Relaxed structures from a DFT study of an O vacancy near the interface of amorphous HfO2 on amorphous InGaZnO4

They can include metastable forms and reference structures, such as a clean host or a free molecule. Learned potentials proposed many of the starting structures, and made any amorphous part.

A reaction's end (Ga20H2Hf40In20O159Zn20, charge +2), relaxed in r2SCAN:
261
Lattice="11 0 0 0 11 0 0 0 26.3517" pbc="T T T"
O 7.891 1.043 0.048
O 6.076 8.406 0.069
In 1.736 9.344 0.217
O 4.384 5.72 0.436
O 5.201 0.097 0.467
Ga 0.883 4.36 0.716
O 3.451 8.295 0.67
In 9.538 2.172 0.891
O 10.391 5.613 0.867
Zn 5.266 2.029 1
O 0.232 7.987 1.115
O 7.636 9.781 1.525
Zn 7.015 7.526 1.555
O 7.204 5.447 1.676
In 4.869 9.589 1.827
In 9.72 9.6 1.845
O 0.779 10.317 1.85
In 1.916 1.069 1.919
O 0.79 2.869 1.986
O 1.862 5.398 1.978
Zn 7.29 0.596 2.086
O 3.698 2.181 2.205
Ga 9.018 5.523 2.223
In 3.65 6.641 2.186
O 8.813 7.473 2.289
O 6.647 2.428 2.38
Ga 0.676 6.804 2.474
O 9.282 0.852 2.626
O 9.249 3.674 2.633
O 5.394 7.761 2.747
O 3.237 10.475 2.834
Zn 2.979 3.814 2.861
Zn 6.209 4.227 2.859
O 2.011 7.845 3.157
O 5.875 10.865 3.428
O 4.55 4.935 3.465
O 10.485 5.949 3.631
Ga 1.658 9.645 3.571
Zn 4.27 0.967 3.717
In 0.135 3.87 3.78
Zn 8.17 2.481 3.857
O 10.365 9.312 3.917
O 1.257 0.644 4.098
O 7.721 5.972 4.516
In 9.148 7.628 4.484
In 10.219 0.394 4.572
O 2.037 4.019 4.559
In 5.857 7.149 4.683
Ga 6.848 10.373 4.878
O 3.757 6.905 4.982
O 7.307 8.642 5.014
O 6.819 3.272 5.085
O 8.195 0.672 5.223
O 10.2 2.633 5.151
O 3.791 1.73 5.416
O 2.136 9.496 5.447
In 3.675 4.871 5.502
Ga 7.309 4.829 5.909
In 2.071 0.641 6.089
Zn 5.472 2.184 6.083
Ga 3.079 8.09 6.16
O 5.699 5.654 6.333
O 6.04 0.092 6.401
O 9.955 7.564 6.437
O 10.991 10.761 6.484
Zn 0.442 8.84 6.69
O 4.767 8.575 6.849
Ga 10.646 3.045 6.887
Ga 7.778 0.998 7.067
O 0.168 4.761 7.233
O 8.395 4.943 7.407
Ga 9.877 6.076 7.444
O 1.848 7.499 7.381
O 3.28 4.56 7.508
O 0.998 1.927 7.6
Ga 4.921 10.238 7.591
O 9.228 2.165 7.745
O 6.507 2.253 7.739
Zn 5.619 7.041 7.698
O 3.2 10.867 7.807
Zn 1.75 5.682 8.023
O 8.51 10.636 8.084
In 10.465 0.404 8.431
O 7.164 7.372 8.819
O 0.733 9.593 8.828
In 7.873 3.459 8.947
Zn 1.991 2.372 9.122
Ga 4.225 4.59 9.116
O 4.584 6.534 9.246
O 10.532 6.579 9.176
O 5.773 10.551 9.199
In 7.662 9.252 9.274
Ga 2.479 10.093 9.339
Zn 5.499 1.624 9.426
O 3.844 2.758 9.535
O 6.07 4.431 9.676
Ga 0.1 8.239 9.902
O 2.49 5.555 10.012
O 3.795 9.086 10.173
O 9.427 3.849 10.309
O 2.042 0.513 10.395
O 7.234 2.047 10.379
O 9.444 8.798 10.449
O 10.099 0.828 10.453
In 6.417 6.311 10.479
Ga 3.339 7.266 10.52
Ga 9.832 5.593 10.582
O 1.284 2.96 10.891
O 1.527 7.989 11.078
Ga 5.158 10.181 11.163
In 8.273 0.518 11.277
O 7.105 9.741 11.314
O 5.028 1.057 11.418
O 8.314 6.234 11.395
Ga 1.849 4.636 11.498
Zn 0.564 0.245 11.637
In 3.17 1.928 11.609
O 0.151 5.296 11.839
O 4.759 6.768 11.873
Zn 6.345 2.644 12.028
In 10.368 3.138 12.102
O 3.487 3.993 12.113
In 8.868 8.154 12.36
O 10.89 9.675 12.606
O 4.65 9.597 12.845
Ga 4.565 5.209 12.86
O 7.518 1.356 13.025
O 6.181 4.272 13.044
Ga 1.063 8.171 12.952
O 10.707 1.379 13.131
O 2.528 0.883 13.303
O 2.106 6.531 13.373
O 10.468 7.274 13.407
Zn 7.866 5.505 13.502
O 7.344 7.414 13.504
H 6.904 10.037 13.525
O 1.154 3.695 13.559
Zn 5.617 8.131 13.588
O 9.496 4.366 13.79
Hf 0.301 5.522 14.104
H 7.312 9.776 14.101
Zn 3.393 10.256 14.135
Zn 10.225 10.631 14.072
Hf 1.344 1.955 14.526
O 1.931 8.787 14.561
O 4.347 5.505 14.677
Hf 7.129 0.978 14.919
O 5.43 2.223 15.22
Hf 3.038 7.101 15.234
O 8.777 10.822 15.315
O 7.399 5.037 15.437
O 4.788 8.154 15.364
O 0.493 0.191 15.519
Hf 5.658 4.203 15.462
O 8.25 2.321 15.848
O 1.689 5.608 15.794
O 10.221 5.89 15.826
O 2.728 2.486 15.92
O 10.933 2.687 15.914
O 5.825 10.765 15.862
O 3.114 10.68 16.026
Hf 9.17 4.204 16.137
Hf 9.828 1.092 16.577
Hf 4.347 1.13 16.679
Hf 1.3 9.666 16.708
O 7.511 7.753 16.907
Hf 5.94 9.013 16.995
O 2.386 7.837 17.078
O 10.758 8.191 17.077
O 5.432 4.385 17.379
Hf 0.568 6.349 17.394
Hf 1.695 3.277 17.547
O 10.854 4.28 17.646
O 10.229 10.535 17.801
O 8.291 4.625 17.892
O 5.838 1.521 18.038
O 5.106 7.481 18.06
Hf 8.983 8.661 18.126
Hf 6.763 6.09 18.223
O 9.256 1.911 18.329
O 3.416 2.255 18.328
O 7.445 10.014 18.259
O 2.048 10.257 18.388
O 2.082 5.106 18.534
O 4.805 10.086 18.456
O 0.928 1.904 18.71
Hf 3.49 8.506 19.055
Hf 5.211 3.234 19.196
Hf 9.781 3.717 19.294
O 10.571 6.146 19.283
O 8.112 7.171 19.282
Hf 6.261 0.247 19.687
Hf 9.839 0.389 19.682
O 1.647 7.756 19.683
Hf 2.546 0.802 19.763
O 5.812 5.295 19.766
O 9.983 9.055 19.908
O 6.823 2.519 20.198
O 4.554 1.268 20.394
Hf 1.365 5.758 20.351
O 8.592 4.742 20.492
O 2.982 9.916 20.622
O 8.125 0.037 20.661
O 0.584 0.166 20.698
O 0.369 4.046 20.699
O 4.239 7.614 20.694
O 9.709 2.161 20.788
O 4.137 3.828 20.805
Hf 9.256 6.615 20.946
Hf 0.776 9.092 21.065
O 2.265 2.031 21.392
O 5.985 9.94 21.424
Hf 4.654 5.724 21.612
O 0.146 7.031 21.736
Hf 7.516 3.57 21.781
Hf 0.382 2.279 21.913
O 7.948 7.821 21.863
O 2.521 5.911 21.972
Hf 4.127 2.34 22.34
O 6.501 5.227 22.306
Hf 4.186 9.222 22.28
Hf 7.906 9.778 22.333
O 10.091 9.577 22.524
O 2.088 8.668 22.602
O 4.018 0.227 22.842
O 8.941 5.593 22.838
O 6.158 2.431 22.892
O 5.095 7.402 23.107
O 4.152 4.299 23.219
O 8.717 2.905 23.273
O 0.613 0.84 23.46
O 0.42 3.435 23.539
Hf 1.536 6.944 23.455
Hf 7.248 6.743 23.572
O 8.516 0.139 23.942
O 7.274 8.794 24.07
O 3.272 2.131 24.304
Hf 9.691 4.428 24.375
Hf 10.389 10.436 24.356
O 3.954 9.274 24.515
O 6.121 0.314 24.563
Hf 7.318 1.993 24.588
O 0.086 6.034 24.591
O 2.954 6.336 24.699
Hf 4.128 0.25 24.874
O 5.898 5.847 24.891
O 0.608 8.642 24.872
Hf 1.21 2.062 25.024
Hf 4.008 4.349 25.187
O 8.5 6.36 25.24
Hf 4.578 7.422 25.324
O 8.249 3.602 25.638
O 5.582 3.073 25.737
Hf 7.27 10.028 25.773
O 10.79 0.798 25.914
O 10.753 3.34 25.933
Hf 10.163 7.296 25.866
O 9.298 9.268 25.885
O 2.267 3.697 26.015
O 2.388 0.413 26.117
Zn 6.855 4.83 26.239

A reaction's end (Ga20H2Hf40In20O159Zn20, charge +2), relaxed in HSE06:
261
Lattice="11 0 0 0 11 0 0 0 26.3517" pbc="T T T"
O 7.912 1.071 0.049
O 6.07 8.426 0.074
In 1.716 9.351 0.23
O 4.356 5.743 0.429
O 5.2 0.104 0.485
Ga 0.851 4.346 0.716
O 3.434 8.313 0.665
In 9.579 2.118 0.924
O 10.385 5.617 0.859
Zn 5.248 2.036 1.02
O 0.201 7.993 1.122
Zn 7.002 7.509 1.55
O 7.676 9.788 1.501
O 7.2 5.431 1.672
In 4.858 9.585 1.819
In 1.909 1.054 1.934
In 9.717 9.558 1.878
O 0.767 10.308 1.868
O 0.772 2.848 1.986
O 1.849 5.39 1.961
Zn 7.287 0.591 2.078
O 3.668 2.171 2.22
Ga 9.013 5.511 2.215
In 3.633 6.647 2.174
O 8.792 7.454 2.31
O 6.619 2.409 2.416
Ga 0.661 6.787 2.46
O 9.248 3.665 2.63
O 9.273 0.854 2.664
O 5.378 7.756 2.735
O 3.233 10.466 2.828
Zn 2.965 3.817 2.856
Zn 6.22 4.223 2.888
O 1.999 7.832 3.132
O 5.882 10.833 3.423
O 4.539 4.936 3.456
O 10.481 5.931 3.618
Ga 1.671 9.631 3.568
Zn 4.277 0.95 3.716
In 0.122 3.856 3.785
Zn 8.173 2.466 3.867
O 10.324 9.288 3.936
O 1.239 0.62 4.109
O 7.713 5.95 4.526
In 9.136 7.592 4.504
In 10.215 0.361 4.598
O 2.022 4.042 4.551
In 5.859 7.136 4.662
Ga 6.856 10.356 4.876
O 3.765 6.919 4.968
O 7.296 8.621 5.006
O 6.815 3.27 5.097
O 8.202 0.645 5.247
O 10.204 2.632 5.167
O 3.792 1.684 5.424
O 2.128 9.479 5.431
In 3.667 4.898 5.469
Ga 7.302 4.82 5.932
In 2.06 0.618 6.085
Zn 5.478 2.161 6.088
Ga 3.08 8.09 6.153
O 5.706 5.679 6.32
O 6.038 0.078 6.386
O 9.944 7.498 6.45
O 10.988 10.725 6.507
Zn 0.418 8.799 6.693
Ga 10.639 3.024 6.908
O 4.758 8.562 6.856
Ga 7.774 0.955 7.09
O 0.135 4.736 7.318
O 8.374 4.896 7.439
O 1.84 7.48 7.352
O 3.322 4.564 7.463
Ga 9.836 6.049 7.518
O 0.991 1.9 7.587
Ga 4.912 10.232 7.57
Zn 5.648 7.053 7.698
O 9.233 2.134 7.781
O 6.521 2.221 7.755
O 3.182 10.83 7.776
Zn 1.764 5.654 7.968
O 8.506 10.57 8.069
In 10.437 0.365 8.45
O 7.187 7.36 8.848
O 0.721 9.576 8.878
In 7.881 3.393 8.997
Zn 2.011 2.325 9.099
Ga 4.236 4.579 9.092
O 4.606 6.525 9.249
O 5.757 10.54 9.163
O 10.406 6.597 9.256
In 7.66 9.245 9.319
Ga 2.468 10.099 9.325
Zn 5.519 1.586 9.433
O 3.851 2.767 9.52
O 6.085 4.415 9.689
O 2.51 5.531 9.939
Ga 0.09 8.235 9.97
O 3.77 9.091 10.163
O 2.076 0.566 10.335
O 7.279 1.944 10.414
O 10.039 0.778 10.463
O 9.264 3.96 10.474
In 6.409 6.297 10.465
Ga 3.344 7.261 10.482
O 9.443 8.796 10.543
Ga 9.733 5.691 10.718
O 1.241 2.968 10.864
O 1.564 7.872 11.047
Ga 5.117 10.17 11.147
O 6.97 9.652 11.29
In 8.265 0.396 11.425
O 4.988 1.047 11.384
Ga 1.818 4.649 11.398
Zn 0.585 0.311 11.577
In 3.17 1.97 11.591
O 8.217 6.361 11.609
O 0.156 5.328 11.845
O 4.804 6.776 11.888
Zn 6.327 2.588 12.01
In 10.377 3.162 12.11
O 3.439 4.037 12.078
In 8.894 8.292 12.515
O 0.344 9.77 12.643
O 4.567 9.616 12.835
Ga 4.532 5.213 12.86
O 6.148 4.252 13.006
Ga 1.181 8.176 12.954
H 8.785 10.071 12.981
O 7.385 1.299 13.077
O 10.695 1.414 13.129
O 2.574 0.988 13.313
Zn 7.855 5.34 13.414
O 2.151 6.559 13.414
O 10.521 7.342 13.394
O 1.142 3.717 13.579
Zn 5.559 8.234 13.602
O 9.532 4.371 13.78
O 7.367 7.517 13.857
Zn 10.229 10.616 13.98
Hf 0.336 5.554 14.099
Zn 3.323 10.314 14.115
Hf 1.316 1.969 14.523
O 4.356 5.488 14.679
O 1.981 8.755 14.67
H 7.556 7.551 14.819
Hf 7.115 0.993 14.975
O 5.409 2.245 15.273
Hf 3.068 7.096 15.297
O 8.732 10.837 15.331
O 7.417 5.043 15.368
O 4.829 8.118 15.402
O 0.464 0.18 15.505
Hf 5.672 4.212 15.477
O 8.257 2.356 15.849
O 1.695 5.615 15.811
O 10.235 5.908 15.807
O 5.796 10.749 15.832
O 2.696 2.483 15.943
O 10.929 2.688 15.937
O 3.1 10.709 16.021
Hf 9.188 4.216 16.127
Hf 9.816 1.08 16.558
Hf 4.317 1.149 16.693
Hf 1.328 9.665 16.681
O 7.538 7.788 16.828
Hf 5.95 9.046 17.016
O 2.408 7.828 17.135
O 10.773 8.203 17.074
O 5.451 4.418 17.386
Hf 0.566 6.354 17.397
Hf 1.675 3.278 17.555
O 10.842 4.299 17.644
O 10.195 10.542 17.806
O 8.286 4.651 17.861
O 5.826 1.523 18.044
O 5.143 7.501 18.083
Hf 8.999 8.684 18.113
O 9.259 1.917 18.318
O 3.409 2.271 18.334
Hf 6.744 6.099 18.258
O 7.431 10.007 18.264
O 2.058 10.268 18.379
O 2.058 5.113 18.542
O 4.8 10.095 18.465
O 0.927 1.915 18.732
Hf 3.481 8.519 19.07
Hf 5.205 3.234 19.21
Hf 9.763 3.719 19.285
O 10.562 6.167 19.281
O 8.11 7.201 19.259
Hf 6.247 0.251 19.698
Hf 9.832 0.404 19.679
O 1.641 7.766 19.705
Hf 2.53 0.808 19.77
O 5.801 5.295 19.778
O 9.979 9.073 19.903
O 6.812 2.533 20.212
O 4.544 1.28 20.397
Hf 1.343 5.771 20.355
O 8.562 4.754 20.459
O 2.974 9.924 20.628
O 8.117 0.042 20.657
O 0.578 0.172 20.698
O 0.338 4.063 20.702
O 4.223 7.617 20.703
O 9.71 2.17 20.772
O 4.139 3.831 20.819
Hf 9.242 6.616 20.931
Hf 0.762 9.1 21.069
O 2.257 2.039 21.403
O 5.981 9.945 21.424
Hf 4.631 5.729 21.632
O 0.126 7.036 21.736
Hf 7.51 3.6 21.792
Hf 0.372 2.291 21.913
O 7.95 7.822 21.867
O 2.5 5.91 21.974
Hf 4.121 2.345 22.35
O 6.478 5.245 22.313
Hf 4.177 9.231 22.285
Hf 7.901 9.779 22.328
O 10.082 9.581 22.528
O 2.076 8.673 22.602
O 8.91 5.562 22.811
O 4.027 0.237 22.853
O 6.159 2.458 22.906
O 5.079 7.411 23.108
O 8.732 2.888 23.243
O 4.132 4.301 23.229
O 0.591 0.851 23.461
O 0.414 3.433 23.547
Hf 1.528 6.95 23.453
Hf 7.233 6.752 23.571
O 8.505 0.137 23.946
O 7.251 8.807 24.058
O 3.256 2.126 24.312
Hf 9.677 4.43 24.359
Hf 10.382 10.433 24.357
O 3.956 9.287 24.508
O 6.118 0.338 24.589
Hf 7.336 1.997 24.574
O 0.076 6.037 24.575
O 2.946 6.353 24.695
Hf 4.127 0.257 24.886
O 5.889 5.878 24.901
O 0.613 8.647 24.884
Hf 1.197 2.062 25.022
Hf 3.975 4.367 25.193
O 8.508 6.384 25.206
Hf 4.569 7.44 25.325
O 8.198 3.642 25.558
O 5.537 3.107 25.775
Hf 7.28 10.036 25.767
O 10.801 0.779 25.919
O 10.709 3.32 25.941
Hf 10.161 7.301 25.85
O 9.295 9.258 25.853
O 2.231 3.706 26.005
O 2.385 0.404 26.132
Zn 6.805 4.808 26.243

A reaction's end (Ga20H2Hf40In20O159Zn20, charge +2), relaxed in HSE06:
261
Lattice="11 0 0 0 11 0 0 0 26.3517" pbc="T T T"
O 7.918 1.048 0.049
O 6.092 8.412 0.065
In 1.74 9.342 0.234
O 4.386 5.733 0.426
O 5.214 0.095 0.478
Ga 0.886 4.352 0.717
O 3.459 8.306 0.663
O 10.398 5.606 0.844
In 9.56 2.144 0.903
Zn 5.268 2.027 1.016
O 0.228 7.984 1.12
Zn 7.022 7.507 1.546
O 7.676 9.778 1.505
O 7.218 5.429 1.675
In 4.877 9.585 1.82
In 1.92 1.057 1.927
In 9.732 9.574 1.856
O 0.784 10.309 1.857
O 0.823 2.871 1.998
O 1.872 5.41 1.955
Zn 7.302 0.583 2.085
O 3.69 2.168 2.212
Ga 9.034 5.509 2.205
In 3.655 6.645 2.166
O 8.817 7.454 2.289
O 6.646 2.413 2.401
Ga 0.685 6.797 2.47
O 9.293 0.85 2.635
O 9.268 3.662 2.624
O 5.397 7.757 2.726
Zn 2.974 3.811 2.849
O 3.245 10.466 2.816
Zn 6.228 4.223 2.889
O 2.018 7.844 3.141
O 4.546 4.943 3.449
O 5.887 10.839 3.426
O 10.495 5.932 3.609
Ga 1.684 9.643 3.566
Zn 4.277 0.946 3.713
In 0.138 3.86 3.785
Zn 8.18 2.472 3.862
O 10.336 9.297 3.917
O 1.254 0.621 4.1
O 2.037 4.052 4.543
O 7.723 5.965 4.51
In 9.142 7.61 4.478
In 10.22 0.371 4.571
In 5.875 7.151 4.655
Ga 6.851 10.366 4.887
O 3.787 6.948 4.963
O 7.306 8.635 5.001
O 10.217 2.619 5.148
O 6.812 3.29 5.078
O 8.195 0.665 5.225
O 3.793 1.675 5.421
O 2.149 9.499 5.434
In 3.669 4.928 5.458
Ga 7.301 4.84 5.913
In 2.069 0.618 6.089
Zn 5.468 2.183 6.077
Ga 3.096 8.108 6.156
O 5.712 5.7 6.312
O 6.039 0.084 6.404
O 9.953 7.516 6.419
O 10.988 10.727 6.471
Zn 0.434 8.804 6.662
Ga 10.643 3.011 6.892
O 4.753 8.599 6.877
Ga 7.766 0.987 7.069
O 0.153 4.728 7.239
O 1.838 7.474 7.318
O 3.312 4.569 7.442
O 8.383 4.931 7.411
Ga 9.873 6.047 7.453
O 0.985 1.885 7.596
Ga 4.916 10.258 7.611
O 9.22 2.146 7.75
O 6.506 2.247 7.735
Zn 5.633 7.07 7.697
O 3.188 10.868 7.828
Zn 1.758 5.658 7.958
O 8.488 10.596 8.044
In 10.435 0.352 8.401
O 0.738 9.565 8.829
O 7.125 7.423 8.872
In 7.869 3.449 8.95
Zn 1.99 2.296 9.127
Ga 4.23 4.603 9.061
O 4.568 6.536 9.218
O 10.495 6.547 9.191
O 5.759 10.578 9.218
In 7.658 9.287 9.32
Zn 5.461 1.653 9.427
Ga 2.47 10.089 9.362
O 3.816 2.795 9.522
O 6.07 4.453 9.631
O 2.473 5.571 9.935
Ga 0.092 8.207 9.889
O 3.789 9.104 10.21
O 2.014 0.5 10.419
O 10.034 0.737 10.402
O 7.189 2.076 10.386
O 9.385 3.84 10.36
O 9.435 8.751 10.432
In 6.388 6.31 10.478
Ga 3.348 7.27 10.502
Ga 9.793 5.585 10.614
O 1.252 2.934 10.883
O 1.524 7.978 11.066
Ga 5.161 10.227 11.188
In 8.242 0.588 11.309
O 7.109 9.808 11.338
O 4.953 1.101 11.414
Ga 1.832 4.627 11.365
O 8.276 6.234 11.42
Zn 0.486 0.227 11.615
In 3.098 1.939 11.656
O 0.168 5.265 11.821
O 4.723 6.742 11.832
Zn 6.269 2.682 12.014
O 3.409 4.015 12.123
In 10.363 3.175 12.156
In 8.899 8.183 12.354
O 10.823 9.644 12.614
Ga 4.482 5.24 12.881
Ga 1.059 8.165 12.934
O 4.671 9.686 12.888
O 7.405 1.369 13.021
O 10.627 1.359 13.081
O 6.103 4.292 13.062
O 2.444 0.913 13.338
O 10.492 7.218 13.327
O 2.123 6.546 13.387
Zn 7.826 5.565 13.485
O 7.359 7.517 13.485
O 1.085 3.657 13.621
Zn 5.71 8.325 13.677
O 9.467 4.413 13.777
Hf 0.339 5.519 14.098
Zn 3.328 10.294 14.128
Zn 10.141 10.634 14.064
O 1.91 8.805 14.536
Hf 1.231 1.925 14.591
O 4.328 5.522 14.708
Hf 6.982 1.047 14.902
H 9.554 8.248 15.034
H 8.962 8.7 15.098
Hf 3.036 7.145 15.235
O 8.605 10.884 15.223
O 5.274 2.245 15.272
O 7.38 5.078 15.406
O 4.795 8.172 15.393
O 0.36 0.173 15.542
Hf 5.647 4.22 15.467
O 10.661 2.639 15.788
O 1.705 5.662 15.795
O 10.241 5.892 15.816
O 5.758 10.759 15.837
O 8.052 2.369 15.893
O 2.567 2.455 16.02
O 3.025 10.703 16.031
Hf 9.146 4.213 16.076
Hf 9.647 1.082 16.546
Hf 4.302 1.085 16.747
Hf 1.262 9.691 16.743
O 7.496 7.758 16.957
Hf 5.924 9.028 17.019
O 2.374 7.884 17.081
O 10.755 8.185 17.154
O 5.463 4.414 17.392
Hf 0.572 6.341 17.389
O 10.917 4.242 17.591
Hf 1.763 3.302 17.685
O 10.144 10.55 17.789
O 8.333 4.667 17.864
O 5.842 1.523 18.053
O 5.106 7.516 18.096
Hf 6.784 6.101 18.231
Hf 8.973 8.677 18.168
O 9.26 1.935 18.326
O 7.402 10.018 18.276
O 3.448 2.256 18.383
O 4.74 10.143 18.404
O 1.996 10.294 18.421
O 2.115 5.158 18.561
O 0.944 1.943 18.82
Hf 3.477 8.523 19.069
Hf 5.253 3.245 19.213
Hf 9.82 3.738 19.265
O 10.577 6.096 19.282
O 8.132 7.177 19.312
Hf 6.282 0.273 19.709
Hf 9.87 0.424 19.682
O 1.641 7.774 19.698
Hf 2.56 0.802 19.82
O 5.826 5.301 19.772
O 9.998 9.103 19.917
O 6.837 2.51 20.224
O 4.573 1.265 20.425
Hf 1.372 5.788 20.373
O 8.593 4.724 20.459
O 2.998 9.919 20.632
O 8.155 0.05 20.66
O 0.596 0.182 20.738
O 0.393 4.063 20.707
O 4.232 7.621 20.702
O 9.727 2.192 20.779
O 4.168 3.825 20.814
Hf 9.264 6.574 20.954
Hf 0.767 9.107 21.087
O 2.289 2.038 21.433
O 6.015 9.934 21.418
Hf 4.669 5.723 21.618
O 0.15 7.031 21.736
Hf 7.56 3.578 21.799
Hf 0.396 2.296 21.917
O 7.997 7.807 21.885
O 2.533 5.913 21.985
O 6.515 5.229 22.303
Hf 4.208 9.218 22.283
Hf 7.934 9.769 22.33
Hf 4.158 2.342 22.355
O 10.114 9.57 22.541
O 2.099 8.67 22.604
O 8.936 5.531 22.817
O 4.047 0.224 22.854
O 6.192 2.449 22.908
O 5.115 7.397 23.102
O 4.167 4.298 23.224
O 8.751 2.882 23.282
O 0.612 0.852 23.47
Hf 1.555 6.95 23.462
O 0.435 3.434 23.554
Hf 7.256 6.738 23.571
O 8.527 0.124 23.947
O 7.278 8.796 24.058
O 3.293 2.123 24.319
Hf 9.706 4.422 24.386
Hf 10.404 10.437 24.368
O 3.982 9.269 24.503
O 6.136 0.327 24.583
Hf 7.342 1.992 24.592
O 0.098 6.038 24.576
O 2.971 6.343 24.697
Hf 4.144 0.243 24.882
O 5.914 5.858 24.897
O 0.633 8.645 24.889
Hf 1.225 2.058 25.027
Hf 4.008 4.357 25.188
O 8.531 6.363 25.206
Hf 4.596 7.427 25.325
O 8.247 3.611 25.619
O 5.577 3.093 25.765
Hf 7.294 10.026 25.765
O 10.813 0.787 25.924
O 10.753 3.317 25.948
Hf 10.181 7.297 25.856
O 9.315 9.257 25.867
O 2.265 3.704 26.006
O 2.4 0.397 26.123
Zn 6.837 4.801 26.247
